Relaxed point defects in SrGaAlTe4 (I222)

Each is one defect in a periodic cell, named by the atoms that it adds and removes. Nearby atoms may have rearranged, and its site needn't be the most stable one. Unless it was free, the lattice is the bulk crystal's, which may come from another functional.

One interstitial Al atom (Al9Ga8Sr8Te32, charge +3), relaxed in r2SCAN+rVV10:
57
Lattice="0 0 -13.3762 -8.2583 8.3136 -6.6881 8.2583 8.3136 -6.6881" pbc="T T T"
Te -1.409 11.024 -21.755
Te 1.448 13.923 -21.772
Al 0.041 12.469 -20.101
Sr 0.078 8.384 -20.005
Te -5.481 6.895 -18.429
Te -2.616 9.793 -18.429
Te 5.577 9.781 -18.431
Te 1.487 11.073 -18.404
Te -1.39 13.93 -18.442
Te 2.716 6.858 -18.348
Sr -4.017 12.541 -17.055
Al -3.912 8.24 -16.821
Al 4.146 8.369 -16.736
Ga 0.038 12.507 -16.74
Ga -0.137 4.444 -16.619
Sr 4.18 4.285 -16.393
Te -5.771 9.46 -15.207
Te 2.699 9.81 -15.08
Te -1.472 11.076 -15.119
Te -1.449 2.827 -15.031
Te 1.446 5.697 -15.001
Te -2.625 6.839 -15.011
Te 5.565 6.944 -15.041
Te 1.461 13.918 -15.019
Ga -4.286 8.045 -13.448
Sr 8.122 8.204 -13.384
Sr 0.041 8.41 -13.432
Ga 4.108 8.384 -13.375
Al -0.036 12.486 -13.391
Sr -0.035 16.589 -13.382
Al 0.033 4.204 -13.328
Te -3.156 10.12 -12.025
Te 1.505 2.678 -11.757
Te 2.67 6.917 -11.713
Te 5.544 9.793 -11.681
Te 1.381 11.021 -11.723
Te -1.492 13.907 -11.723
Te -1.252 5.657 -11.55
Te -5.659 6.859 -11.634
Al -4.289 8.487 -10.09
Ga -0.026 12.498 -10.065
Ga 0.126 3.996 -9.992
Sr -4.107 4.196 -10.047
Al 4.131 8.312 -10.027
Sr 4.048 12.422 -10.041
Te -2.638 7.1 -8.549
Te -1.497 2.668 -8.408
Te 5.564 6.853 -8.387
Te 2.659 9.707 -8.369
Te -5.623 9.847 -8.322
Te 1.782 5.142 -8.038
Ga -4.085 8.372 -6.75
Al 2.957 2.988 -6.697
Ga 4.137 8.293 -6.7
Al -0.259 4.035 -6.617
Te -1.518 5.695 -5.089
Te 1.115 2.533 -4.881

One interstitial Al atom (Al9Ga8Sr8Te32, charge +2, atomic moments summing to 0.5 μB), relaxed in r2SCAN+rVV10:
57
Lattice="0 0 -13.3762 -8.2583 8.3136 -6.6881 8.2583 8.3136 -6.6881" pbc="T T T"
Te -1.423 11.011 -21.753
Te 1.432 13.921 -21.749
Sr 0.046 8.33 -20.054
Al 0.008 12.462 -20.088
Te 2.702 6.837 -18.386
Te -5.536 6.919 -18.378
Te -2.637 9.778 -18.414
Te 5.558 9.755 -18.42
Te 1.424 11.042 -18.386
Te -1.43 13.927 -18.439
Al -3.995 8.301 -16.766
Ga -0.053 4.349 -16.679
Al 4.126 8.328 -16.738
Ga -0.019 12.496 -16.729
Sr 4.116 12.469 -16.733
Sr 4.155 4.223 -16.477
Te -1.422 2.773 -15.084
Te -5.663 9.641 -15.096
Te 2.662 9.764 -15.091
Te -1.513 11.072 -15.069
Te 1.44 5.673 -15.012
Te -2.669 6.849 -15.031
Te 5.55 6.906 -15.042
Te 1.427 13.903 -15.027
Al 0 4.187 -13.366
Ga -4.21 8.141 -13.383
Sr 8.161 8.24 -13.387
Sr -0.014 8.383 -13.389
Ga 4.094 8.358 -13.385
Al -4.906 11.679 -13.394
Al -0.043 12.482 -13.375
Te 1.453 2.696 -11.752
Te -2.906 9.896 -11.831
Te -5.647 6.854 -11.655
Te 2.649 6.917 -11.711
Te 5.55 9.773 -11.701
Te 1.396 11.031 -11.723
Te -1.498 13.901 -11.711
Te -1.371 5.63 -11.642
Sr 4.181 4.212 -10.305
Ga -0.025 12.49 -10.053
Ga 0.042 4.07 -10.032
Al 4.12 8.319 -10.036
Al -4.219 8.377 -10.046
Sr 4.072 12.442 -10.044
Te -1.484 2.668 -8.4
Te 5.551 6.855 -8.395
Te -2.668 6.962 -8.444
Te 2.664 9.732 -8.37
Te -5.606 9.785 -8.339
Te 1.581 5.374 -8.235
Al -0.174 4.1 -6.685
Ga -4.105 8.34 -6.712
Ga 4.127 8.296 -6.71
Sr 8.22 8.285 -6.701
Te -1.495 5.648 -5.066
Te 1.307 2.65 -4.987

Te in place of one Sr atom (Al8Ga8Sr7Te33, charge +2), relaxed in r2SCAN+rVV10:
56
Lattice="0 0 -13.3762 -8.2583 8.3136 -6.6881 8.2583 8.3136 -6.6881" pbc="T T T"
Ga 0.067 12.481 -23.397
Te -1.422 11.067 -21.739
Te 1.466 13.933 -21.732
Al 0.015 12.51 -20.057
Ga 3.936 8.38 -20.005
Te 5.653 9.652 -18.454
Te -5.646 6.895 -18.392
Te -2.682 9.688 -18.41
Te -1.498 13.924 -18.428
Te 2.616 6.894 -18.328
Te 1.47 11.121 -18.348
Sr -4.189 12.309 -16.917
Al -4.143 8.266 -16.726
Al 4.155 8.267 -16.696
Ga -0.077 12.532 -16.733
Sr 4.053 4.096 -16.588
Te -2.655 6.843 -15.062
Te 2.76 9.804 -15.078
Te -1.453 11.009 -15.083
Te -1.42 2.647 -15.01
Te 1.445 5.557 -15.002
Te 5.584 6.853 -15.037
Te -5.532 9.734 -15.047
Te 1.233 14.122 -14.989
Sr -8.228 8.322 -13.388
Ga -4.061 8.318 -13.379
Sr 0.017 8.293 -13.409
Ga 4.168 8.34 -13.374
Al -0.02 12.413 -13.42
Al 0.04 4.091 -13.341
Te 1.456 11.044 -11.756
Te -1.476 13.864 -11.764
Te 1.355 2.545 -11.703
Te -1.386 5.578 -11.717
Te -5.528 6.887 -11.72
Te 2.733 6.894 -11.676
Te -2.628 9.766 -11.686
Te 5.606 9.786 -11.686
Ga 0.065 4.135 -10.045
Sr -4.051 4.268 -10.022
Al -4.126 8.346 -10.033
Al 4.11 8.43 -10.048
Te -1.41 2.741 -8.365
Te 1.542 5.568 -8.357
Te -5.647 9.691 -8.382
Te 2.645 9.82 -8.369
Te -2.702 6.891 -8.343
Te 5.44 6.871 -8.25
Te 7.714 8.027 -6.809
Al 0.053 4.152 -6.693
Ga -4.203 8.306 -6.694
Sr -0.022 8.307 -6.695
Te 1.475 2.704 -5.019
Te -1.411 5.561 -5.019
Sr -4.132 4.217 -3.423
Ga 0.031 4.11 -3.341

Te in place of one Sr atom (Al8Ga8Sr7Te33, charge -2), relaxed in r2SCAN+rVV10:
56
Lattice="0 0 -13.3762 -8.2583 8.3136 -6.6881 8.2583 8.3136 -6.6881" pbc="T T T"
Ga -0.093 12.476 -23.373
Sr -4.165 12.421 -23.319
Te -1.448 11.002 -21.658
Te 1.412 13.922 -21.701
Sr -0.051 8.311 -20.047
Al 0.022 12.446 -20.03
Ga 3.907 8.476 -19.926
Te -5.605 6.921 -18.351
Te 5.652 9.609 -18.374
Te -2.687 9.751 -18.378
Te 1.472 10.95 -18.429
Te 2.549 6.943 -18.251
Te -1.279 13.906 -18.29
Sr -4.138 12.419 -16.834
Sr -4.175 4.226 -16.746
Ga -0.078 4.165 -16.679
Al -4.133 8.309 -16.721
Al 4.146 8.314 -16.661
Ga 0.251 12.468 -16.641
Te 2.069 13.58 -15.064
Te -1.513 2.745 -15.032
Te 1.409 5.583 -15.014
Te -2.636 6.936 -15.046
Te -5.538 9.78 -15.037
Te 2.739 9.783 -15.007
Te -1.404 11.221 -15.014
Te 5.548 6.862 -14.949
Te -0.356 15.369 -14.81
Al -0.152 13.02 -13.468
Al 0.002 4.077 -13.367
Ga -4.084 8.355 -13.362
Sr 0.012 8.462 -13.399
Sr -8.22 8.287 -13.333
Ga 4.131 8.337 -13.316
Te 1.349 11.283 -11.803
Te 1.422 2.659 -11.687
Te -1.349 5.639 -11.716
Te -5.49 6.881 -11.705
Te 2.612 6.917 -11.694
Te -2.646 9.779 -11.679
Te 5.573 9.716 -11.589
Te -1.617 13.947 -11.467
Sr -3.925 4.048 -10.32
Ga 0.067 4.155 -10.041
Al -4.09 8.344 -10.005
Al 3.985 8.362 -10.008
Te -1.404 2.702 -8.357
Te -2.643 6.902 -8.355
Te -5.583 9.731 -8.382
Te 2.571 9.846 -8.382
Te 1.432 5.604 -8.308
Te 5.08 6.778 -8.201
Al -0.013 4.154 -6.669
Ga -4.183 8.306 -6.686
Te 1.396 2.719 -4.981
Te -1.472 5.595 -5.034

Te in place of one Sr atom (Al8Ga8Sr7Te33, charge -4), loosely relaxed in r2SCAN+rVV10:
56
Lattice="0 0 -13.3762 -8.2583 8.3136 -6.6881 8.2583 8.3136 -6.6881" pbc="T T T"
Sr -4.15 12.432 -23.34
Ga -0.089 12.46 -23.345
Te 1.413 13.907 -21.684
Te -1.471 11 -21.65
Ga -4.137 8.31 -20.035
Sr -0.009 8.359 -20.012
Ga 4.016 8.438 -19.988
Al -0.023 12.461 -19.995
Te -1.543 13.964 -18.515
Te 5.659 9.668 -18.381
Te 1.404 10.988 -18.399
Te -5.568 6.905 -18.312
Te 2.605 6.9 -18.34
Te -2.663 9.765 -18.319
Sr 4.209 12.366 -17.031
Sr -4.166 4.209 -16.751
Sr -4.115 12.432 -16.801
Ga -0.067 4.165 -16.69
Al -4.128 8.32 -16.687
Al 4.118 8.335 -16.718
Ga 0.152 12.821 -16.554
Te 2.666 9.77 -15.076
Te -1.495 2.72 -15.033
Te 1.418 5.594 -15.012
Te -2.671 6.909 -14.997
Te 5.527 6.873 -15.038
Te -5.579 9.771 -15.021
Te -1.418 11.174 -14.975
Te -0.146 15.201 -14.901
Te 2.293 13.484 -14.71
Al 0.004 4.084 -13.374
Ga 4.095 8.34 -13.376
Sr 8.22 8.274 -13.351
Sr -0.012 8.446 -13.408
Al -0.04 12.842 -13.437
Ga -4.143 8.338 -13.331
Te 1.446 2.687 -11.683
Te -1.383 5.621 -11.725
Te 2.588 6.914 -11.706
Te -2.677 9.768 -11.672
Te 1.357 11.129 -11.675
Te -5.571 6.885 -11.638
Te 5.544 9.774 -11.648
Te -1.549 13.913 -11.527
Al 3.972 8.401 -10.062
Ga 0.052 4.162 -10.036
Al -4.104 8.345 -9.976
Te -1.446 2.725 -8.363
Te 5.205 6.814 -8.352
Te -2.581 6.937 -8.368
Te -5.561 9.762 -8.355
Te 2.601 9.846 -8.353
Te 1.441 5.61 -8.317
Al -0.021 4.166 -6.677
Te 1.394 2.703 -5.005
Te -1.462 5.627 -5.039

Te in place of one Sr atom (Al8Ga8Sr7Te33, charge -1, atomic moments summing to 0.6 μB), relaxed in r2SCAN+rVV10:
56
Lattice="0 0 -13.3762 -8.2583 8.3136 -6.6881 8.2583 8.3136 -6.6881" pbc="T T T"
Sr 4.062 12.531 -23.456
Ga -0.09 12.461 -23.389
Te -1.514 11.008 -21.695
Te 1.38 13.874 -21.69
Ga 4.212 8.432 -19.994
Al -0.044 12.429 -20.033
Te 2.729 6.929 -18.384
Te -2.758 9.7 -18.392
Te 1.403 10.965 -18.396
Te -5.697 6.873 -18.318
Te 5.674 9.749 -18.305
Te -1.433 13.87 -18.337
Sr -4.164 12.41 -16.776
Sr 4.174 12.393 -16.766
Ga -0.049 4.238 -16.676
Al -4.184 8.265 -16.704
Al 4.16 8.361 -16.691
Ga 0.026 12.398 -16.679
Te -1.589 2.95 -14.997
Te 1.474 5.588 -15.003
Te -2.695 6.88 -15.029
Te 5.584 6.891 -15.017
Te -5.602 9.726 -15.018
Te 2.675 9.739 -15.013
Te -1.481 11.009 -15.021
Te 1.574 13.663 -14.989
Ga -4.137 8.306 -13.361
Sr -0.005 8.293 -13.371
Ga 4.128 8.308 -13.354
Al 0.033 4.149 -13.313
Al -0.05 12.444 -13.32
Sr 8.252 8.306 -13.234
Te 1.421 2.672 -11.669
Te -1.397 5.62 -11.654
Te -5.555 6.838 -11.683
Te 2.688 6.87 -11.676
Te -2.691 9.728 -11.671
Te 5.547 9.766 -11.663
Te -1.444 13.93 -11.693
Te 1.373 10.982 -11.641
Ga 0.071 4.162 -10.008
Al -4.119 8.279 -10.021
Al 4.103 8.325 -10.014
Te 8.236 8.294 -8.486
Te -5.608 9.706 -8.364
Te -1.399 2.743 -8.318
Te 1.495 5.615 -8.307
Te -2.734 6.838 -8.321
Te 5.577 6.905 -8.329
Te 2.707 9.774 -8.335
Al 0.019 4.194 -6.657
Sr -0.016 8.309 -6.69
Ga -4.248 8.204 -6.63
Te 1.406 2.756 -4.955
Te -1.436 5.655 -5.029
Sr 4.144 4.194 -3.412

Te in place of one Sr atom (Al8Ga8Sr7Te33, charge -3, atomic moments summing to 0.5 μB), relaxed in r2SCAN+rVV10:
56
Lattice="0 0 -13.3762 -8.2583 8.3136 -6.6881 8.2583 8.3136 -6.6881" pbc="T T T"
Sr -4.145 12.429 -23.339
Ga -0.085 12.465 -23.346
Te 1.418 13.914 -21.682
Te -1.459 11.001 -21.649
Ga -4.144 8.305 -20.042
Sr -0.014 8.356 -20.001
Ga 4.007 8.442 -19.983
Al -0.003 12.455 -20.009
Sr -0.024 16.599 -20.037
Te -1.485 13.938 -18.465
Te 5.667 9.645 -18.384
Te 1.402 11.021 -18.354
Te -5.583 6.913 -18.33
Te 2.612 6.902 -18.331
Te -2.675 9.754 -18.328
Sr -4.142 12.427 -16.804
Sr -4.172 4.216 -16.746
Ga -0.073 4.161 -16.692
Al -4.136 8.309 -16.691
Al 4.129 8.327 -16.713
Ga 0.127 12.78 -16.539
Te 2.681 9.759 -15.066
Te -1.498 2.725 -15.04
Te 1.411 5.589 -15.028
Te -2.673 6.912 -15.002
Te 5.532 6.873 -15.015
Te -5.574 9.768 -15.024
Te -1.417 11.193 -14.984
Te -0.167 15.188 -14.921
Te 2.247 13.458 -14.792
Al 0.002 4.087 -13.377
Ga 4.101 8.338 -13.366
Sr -0.007 8.44 -13.411
Al -0.053 12.858 -13.419
Ga -4.134 8.343 -13.334
Te 1.428 2.682 -11.684
Te -1.369 5.636 -11.726
Te 2.593 6.917 -11.714
Te -2.67 9.774 -11.68
Te 1.355 11.147 -11.694
Te -5.553 6.895 -11.643
Te 5.535 9.768 -11.646
Te -1.546 13.932 -11.513
Sr -3.999 4.058 -10.361
Al 3.965 8.399 -10.054
Ga 0.052 4.167 -10.037
Al -4.095 8.354 -9.978
Te -1.44 2.727 -8.363
Te -2.595 6.933 -8.363
Te -5.56 9.756 -8.351
Te 1.431 5.615 -8.315
Te 5.178 6.812 -8.34
Te 2.6 9.852 -8.346
Al -0.023 4.168 -6.677
Te 1.393 2.713 -4.999
Te -1.463 5.62 -5.031

Te in place of one Ga atom (Al8Ga7Sr8Te33, charge +3), relaxed in r2SCAN+rVV10:
56
Lattice="0 0 -13.3762 -8.2583 8.3136 -6.6881 8.2583 8.3136 -6.6881" pbc="T T T"
Te 1.485 13.897 -21.939
Te -1.49 11.007 -21.759
Ga 4.128 8.328 -20.069
Sr 8.157 8.314 -20.06
Al -0.144 12.528 -20.137
Te 1.454 11.166 -18.557
Te 2.679 6.886 -18.396
Te 5.576 9.744 -18.37
Te -1.461 13.993 -18.436
Te -2.643 9.712 -18.195
Te -5.819 6.837 -17.957
Sr 4.158 4.242 -16.773
Ga 0.06 12.59 -16.818
Al 4.134 8.305 -16.719
Sr 4.083 12.368 -16.731
Ga -0.072 4.286 -16.625
Al -4.152 8.317 -16.501
Te -1.401 11.027 -15.277
Te 5.584 6.875 -15.056
Te 2.672 9.734 -15.078
Te 1.453 5.688 -15.011
Te -2.677 6.825 -14.985
Te -5.579 9.84 -14.96
Te 1.485 13.944 -15.027
Te -1.465 2.861 -14.887
Ga -4.13 8.318 -13.381
Sr -0.009 8.332 -13.396
Ga 4.129 8.313 -13.378
Al 0.039 12.427 -13.45
Al 0.139 4.219 -13.311
Te -5.584 6.826 -11.775
Te -2.681 9.84 -11.802
Te 1.444 10.971 -11.777
Te -1.459 13.827 -11.811
Te 1.488 2.697 -11.692
Te 2.667 6.879 -11.701
Te 5.588 9.731 -11.678
Te -1.478 5.588 -11.488
Al -4.109 8.319 -10.257
Ga -0.043 12.35 -10.13
Sr 4.1 4.239 -9.988
Al 4.123 8.303 -10.038
Sr 4.167 12.367 -10.034
Ga 0.043 4.034 -9.937
Te -2.452 6.837 -8.791
Te -5.632 9.72 -8.585
Te 5.576 6.883 -8.36
Te 2.681 9.744 -8.389
Te -1.445 2.648 -8.293
Te 1.464 5.502 -8.249
Sr 0.005 0.01 -6.674
Te -4.141 8.155 -6.694
Sr 0.1 8.312 -6.705
Al -0.05 4.106 -6.621
Te -1.495 5.626 -5.053
Te 1.393 2.709 -4.768

Te in place of one Al atom (Al7Ga8Sr8Te33, charge +3), relaxed in r2SCAN+rVV10:
56
Lattice="0 0 -13.3762 -8.2583 8.3136 -6.6881 8.2583 8.3136 -6.6881" pbc="T T T"
Ga 0.009 12.468 -23.405
Te -1.419 11.005 -21.746
Te 1.442 13.915 -21.741
Ga -4.098 8.452 -20.106
Al 0.002 12.466 -20.063
Sr -0.001 16.624 -20.068
Ga 4.11 8.486 -20.026
Te -5.445 6.842 -18.534
Te -2.595 9.755 -18.421
Te 5.608 9.801 -18.355
Te 1.426 11.006 -18.383
Te -1.439 13.914 -18.385
Te 2.697 6.825 -18.165
Al -4.008 8.247 -16.809
Sr 4.022 12.425 -16.678
Sr -4.056 12.482 -16.686
Ga -0.005 12.466 -16.725
Al 4.242 8.345 -16.639
Te 1.5 5.841 -15.483
Te -1.383 2.65 -15.282
Te -5.603 9.714 -15.33
Te -1.437 11.025 -15.051
Te -2.669 6.824 -15.024
Te 5.651 6.866 -15.002
Te 2.781 9.76 -14.958
Te 1.424 13.922 -15.049
Te 0.019 4.295 -13.373
Ga -4.18 8.231 -13.418
Sr 0.002 8.412 -13.379
Al 0 12.47 -13.375
Sr 0.004 16.539 -13.372
Ga 4.184 8.247 -13.329
Te -2.789 9.769 -11.808
Te 2.668 6.827 -11.726
Te -5.656 6.871 -11.744
Te 1.438 11.023 -11.703
Te -1.421 13.922 -11.702
Te 1.402 2.623 -11.431
Te 5.602 9.712 -11.445
Te -1.492 5.802 -11.315
Al -4.239 8.356 -10.112
Sr -4.017 12.424 -10.061
Sr 4.062 12.479 -10.074
Al 4.013 8.25 -9.95
Ga -0.032 4.169 -9.809
Te -2.686 6.847 -8.6
Te -5.597 9.801 -8.378
Te -1.518 2.701 -8.256
Te 1.509 5.589 -8.266
Te 2.602 9.766 -8.338
Te 5.441 6.854 -8.208
Al 0.004 4.141 -6.683
Sr 0.004 8.283 -6.693
Te 1.515 2.695 -5.105
Te -1.508 5.592 -5.111
Ga 0.032 4.175 -3.566

Te in place of one Al atom (Al7Ga8Sr8Te33, charge +1), relaxed in r2SCAN+rVV10:
56
Lattice="0 0 -13.3762 -8.2583 8.3136 -6.6881 8.2583 8.3136 -6.6881" pbc="T T T"
Ga 0.003 12.472 -23.407
Te -1.436 11.028 -21.735
Te 1.442 13.909 -21.728
Ga -4.114 8.362 -20.059
Ga 4.115 8.366 -20.07
Al 0.001 12.47 -20.062
Sr 0.002 16.613 -20.062
Te -5.546 6.886 -18.407
Te 2.711 6.895 -18.354
Te -2.654 9.759 -18.369
Te 5.582 9.801 -18.413
Te 1.436 11.025 -18.391
Te -1.441 13.91 -18.399
Al -4.077 8.288 -16.724
Al 4.186 8.344 -16.719
Sr -4.075 12.48 -16.673
Ga 0 12.472 -16.723
Sr 4.075 12.452 -16.676
Te 1.469 5.787 -15.356
Te -1.462 2.575 -15.334
Te 5.605 6.877 -15.062
Te -5.563 9.739 -15.108
Te -2.678 6.832 -15.023
Te 2.719 9.745 -15.035
Te -1.434 11.026 -15.042
Te 1.435 13.916 -15.039
Te 0.006 4.199 -13.374
Ga -4.143 8.279 -13.377
Ga 4.153 8.281 -13.373
Sr 0.004 8.362 -13.38
Al 0.001 12.471 -13.376
Sr 0 16.587 -13.38
Te 2.684 6.832 -11.73
Te -5.598 6.87 -11.694
Te -2.707 9.739 -11.713
Te 1.434 11.025 -11.71
Te -1.432 13.916 -11.713
Te 5.575 9.742 -11.639
Te 1.464 2.565 -11.415
Te -1.462 5.781 -11.403
Sr -4.073 12.454 -10.076
Sr 4.076 12.483 -10.081
Al -4.181 8.339 -10.034
Al 4.081 8.288 -10.028
Ga 0.001 4.161 -9.89
Te -2.708 6.894 -8.398
Te 2.658 9.761 -8.386
Te -1.483 2.708 -8.302
Te 1.492 5.596 -8.29
Te 5.544 6.885 -8.343
Te -5.577 9.798 -8.342
Al 0.001 4.152 -6.687
Sr 0.002 8.315 -6.69
Te 1.487 2.709 -5.073
Te -1.488 5.601 -5.087
Ga 0.005 4.168 -3.488

Te in place of one Al atom (Al7Ga8Sr8Te33, charge +2, atomic moments summing to 0.6 μB), relaxed in r2SCAN+rVV10:
56
Lattice="0 0 -13.3762 -8.2583 8.3136 -6.6881 8.2583 8.3136 -6.6881" pbc="T T T"
Ga 0.004 12.471 -23.404
Te -1.43 11.018 -21.742
Te 1.446 13.908 -21.732
Ga -4.099 8.379 -20.094
Al 0.001 12.465 -20.063
Sr 0 16.61 -20.065
Ga 4.107 8.386 -20.036
Te -5.506 6.864 -18.462
Te -2.635 9.75 -18.399
Te 5.59 9.801 -18.394
Te 1.434 11.018 -18.386
Te -1.44 13.909 -18.395
Te 2.697 6.877 -18.266
Al -4.046 8.263 -16.767
Al 4.21 8.351 -16.681
Sr 4.049 12.445 -16.673
Sr -4.058 12.482 -16.675
Ga -0.002 12.47 -16.726
Te 1.483 5.794 -15.385
Te -1.431 2.602 -15.317
Te -5.585 9.727 -15.217
Te -2.674 6.827 -15.021
Te 5.622 6.875 -15.031
Te 2.752 9.761 -14.995
Te -1.431 11.025 -15.047
Te 1.429 13.918 -15.045
Te 0.003 4.241 -13.375
Ga -4.162 8.267 -13.404
Sr 0.003 8.396 -13.379
Al 0.001 12.472 -13.375
Sr 0 16.556 -13.376
Ga 4.166 8.269 -13.348
Te -2.748 9.764 -11.762
Te 2.677 6.832 -11.726
Te -5.621 6.877 -11.721
Te 1.433 11.025 -11.704
Te -1.428 13.92 -11.707
Te 5.591 9.732 -11.547
Te 1.433 2.601 -11.432
Te -1.47 5.786 -11.376
Al -4.208 8.357 -10.072
Sr -4.045 12.445 -10.076
Sr 4.061 12.48 -10.081
Al 4.055 8.268 -9.987
Ga -0.014 4.172 -9.846
Te -2.692 6.884 -8.496
Te -5.586 9.802 -8.351
Te 2.644 9.756 -8.354
Te -1.497 2.705 -8.283
Te 1.504 5.594 -8.274
Te 5.509 6.866 -8.29
Al 0.003 4.145 -6.683
Sr 0.004 8.307 -6.689
Te 1.5 2.702 -5.084
Te -1.5 5.595 -5.099
Ga 0.019 4.175 -3.526

Sr in place of one Te atom (Al8Ga8Sr9Te31, charge +2), loosely relaxed in r2SCAN+rVV10:
56
Lattice="0 0 -13.3762 -8.2583 8.3136 -6.6881 8.2583 8.3136 -6.6881" pbc="T T T"
Sr 4.104 12.476 -23.381
Te -1.461 11.04 -21.754
Te 1.421 13.934 -21.728
Al -0.014 12.472 -20.069
Ga 4.102 8.393 -20.015
Sr -6.093 10.48 -18.553
Te 2.674 6.888 -18.392
Te -5.744 7.086 -18.356
Te 5.683 9.693 -18.363
Te -2.827 9.914 -18.426
Te 1.446 10.999 -18.437
Te -1.434 13.889 -18.364
Al 4.156 8.29 -16.706
Al -4.083 8.37 -16.679
Ga 0.042 12.43 -16.749
Sr 4.151 12.389 -16.749
Ga -0.029 4.155 -16.638
Sr -3.933 12.618 -16.247
Te -2.696 6.907 -15.077
Te 2.699 9.72 -15.058
Te -5.602 9.861 -15.111
Te -1.344 10.941 -15.05
Te 1.52 13.814 -15.051
Te 5.575 6.838 -15.042
Te -1.475 2.739 -14.911
Te 1.398 5.447 -14.802
Sr -0.147 16.369 -13.778
Ga -4.146 8.317 -13.377
Ga 4.139 8.289 -13.382
Sr 8.2 8.347 -13.39
Al 0.042 12.417 -13.369
Sr 0.053 8.303 -13.312
Al -0.303 4.291 -13.114
Te -1.439 13.874 -11.762
Te 2.748 6.771 -11.699
Te -5.629 6.925 -11.711
Te -2.753 9.811 -11.716
Te 5.556 9.777 -11.694
Te 1.477 11.027 -11.675
Te -1.668 5.88 -11.613
Ga 0.064 4.203 -10.382
Al -4.124 8.306 -10.059
Al 4.076 8.347 -10.076
Ga -0.001 12.48 -10.039
Te -1.326 2.756 -8.529
Te 1.388 5.621 -8.467
Te -2.704 6.869 -8.353
Te 5.503 6.954 -8.354
Te -5.659 9.732 -8.368
Te 2.679 9.776 -8.37
Al -0.01 4.189 -6.754
Ga -4.139 8.247 -6.733
Sr 0.016 8.325 -6.735
Te 1.382 2.765 -5.005
Te -1.44 5.603 -5.005
Sr 4.104 4.186 -3.376

Sr in place of one Te atom (Al8Ga8Sr9Te31, charge +4), loosely relaxed in r2SCAN+rVV10:
56
Lattice="0 0 -13.3762 -8.2583 8.3136 -6.6881 8.2583 8.3136 -6.6881" pbc="T T T"
Ga 0.001 12.508 -23.386
Te -1.478 11.028 -21.746
Te 1.456 13.873 -21.673
Sr -4.069 12.464 -20.085
Ga -4.185 8.268 -20
Sr -0.072 8.344 -19.991
Ga 4.086 8.366 -20.039
Al 0.019 12.42 -20.034
Sr -0.035 16.482 -20.005
Te -5.672 6.871 -18.358
Te 2.604 6.892 -18.408
Te 1.425 10.96 -18.376
Te 5.565 9.736 -18.341
Te -2.834 9.817 -18.289
Te -1.479 13.82 -18.329
Al -4.253 8.278 -16.705
Al 4.071 8.279 -16.729
Ga -0.003 12.356 -16.679
Sr 4.017 12.39 -16.649
Sr -4.026 12.437 -16.039
Te -1.572 2.615 -15.112
Te 5.509 6.765 -15.092
Te 1.408 13.882 -15.052
Te 1.349 5.488 -14.959
Te -2.65 6.867 -15.017
Te -5.608 9.655 -14.969
Te 2.654 9.671 -15.02
Te -1.365 10.902 -14.965
Al -0.949 4.783 -13.942
Ga 4.086 8.215 -13.375
Sr -0.043 16.567 -13.444
Ga -4.135 8.232 -13.278
Sr 0.079 8.337 -13.27
Al 0.042 12.432 -13.349
Te 5.534 9.646 -11.733
Te -1.388 13.933 -11.734
Te -1.589 5.697 -11.629
Te 2.688 6.677 -11.639
Te -5.594 6.846 -11.612
Te -2.654 9.665 -11.648
Te 1.423 11 -11.641
Sr -4.12 12.449 -10.645
Sr 4.062 12.384 -10.093
Al 4.123 8.237 -10.022
Al -4.136 8.296 -9.963
Ga -0.356 4.582 -9.697
Te -1.422 2.659 -8.403
Te 2.627 9.676 -8.411
Te -2.724 6.837 -8.285
Te 5.587 6.905 -8.294
Te -5.587 9.794 -8.289
Te 1.425 5.631 -8.213
Al -0.05 4.08 -6.621
Te 1.375 2.585 -5.01
Te -1.476 5.546 -4.991
Ga -0.03 4.047 -3.379

Sr in place of one Te atom (Al8Ga8Sr9Te31, charge +1, atomic moments summing to 0.4 μB), relaxed in r2SCAN+rVV10:
56
Lattice="0 0 -13.3762 -8.2583 8.3136 -6.6881 8.2583 8.3136 -6.6881" pbc="T T T"
Ga -0.024 12.5 -23.421
Te -1.473 11.063 -21.744
Te 1.404 13.952 -21.733
Sr 0.005 8.35 -20.059
Al -0.027 12.499 -20.061
Ga 4.063 8.404 -20.009
Sr -6.036 10.433 -18.516
Te -5.7 7.056 -18.379
Te 5.641 9.731 -18.372
Te -2.776 9.875 -18.408
Te 1.448 11.051 -18.421
Te -1.463 13.906 -18.361
Te 2.661 6.924 -18.347
Ga -0.063 4.158 -16.676
Sr 4.08 4.207 -16.743
Al -4.056 8.334 -16.674
Al 4.154 8.322 -16.691
Ga 0.016 12.464 -16.736
Te -1.6 2.718 -15.093
Te -2.697 6.864 -15.052
Te -5.589 9.831 -15.108
Te 5.577 6.853 -15.047
Te 2.68 9.734 -15.044
Te -1.376 10.974 -15.05
Te 1.484 13.868 -15.046
Te 1.385 5.407 -14.858
Ga -4.135 8.31 -13.379
Ga 4.128 8.287 -13.382
Sr 8.187 8.38 -13.383
Al 0.015 12.452 -13.375
Sr 0.032 8.223 -13.316
Al -0.214 3.979 -13.188
Te -1.451 13.912 -11.76
Te -1.512 5.667 -11.654
Te 2.732 6.774 -11.7
Te -5.612 6.917 -11.715
Te -2.729 9.797 -11.725
Te 5.526 9.766 -11.701
Te 1.433 11.031 -11.688
Ga 0.34 4.137 -10.302
Al -4.116 8.31 -10.07
Al 4.052 8.35 -10.066
Sr -4.053 4.101 -10.029
Sr 4.067 12.481 -10.049
Sr 4.212 4.335 -9.543
Te -1.294 2.75 -8.493
Te -2.661 6.883 -8.394
Te -5.628 9.746 -8.385
Te 2.642 9.786 -8.373
Te 1.405 5.739 -8.31
Te 5.484 6.954 -8.34
Sr 8.077 8.21 -7.086
Ga -4.1 8.248 -6.754
Al -0.017 4.212 -6.747
Te 1.383 2.772 -5.016
Te -1.475 5.617 -5.022
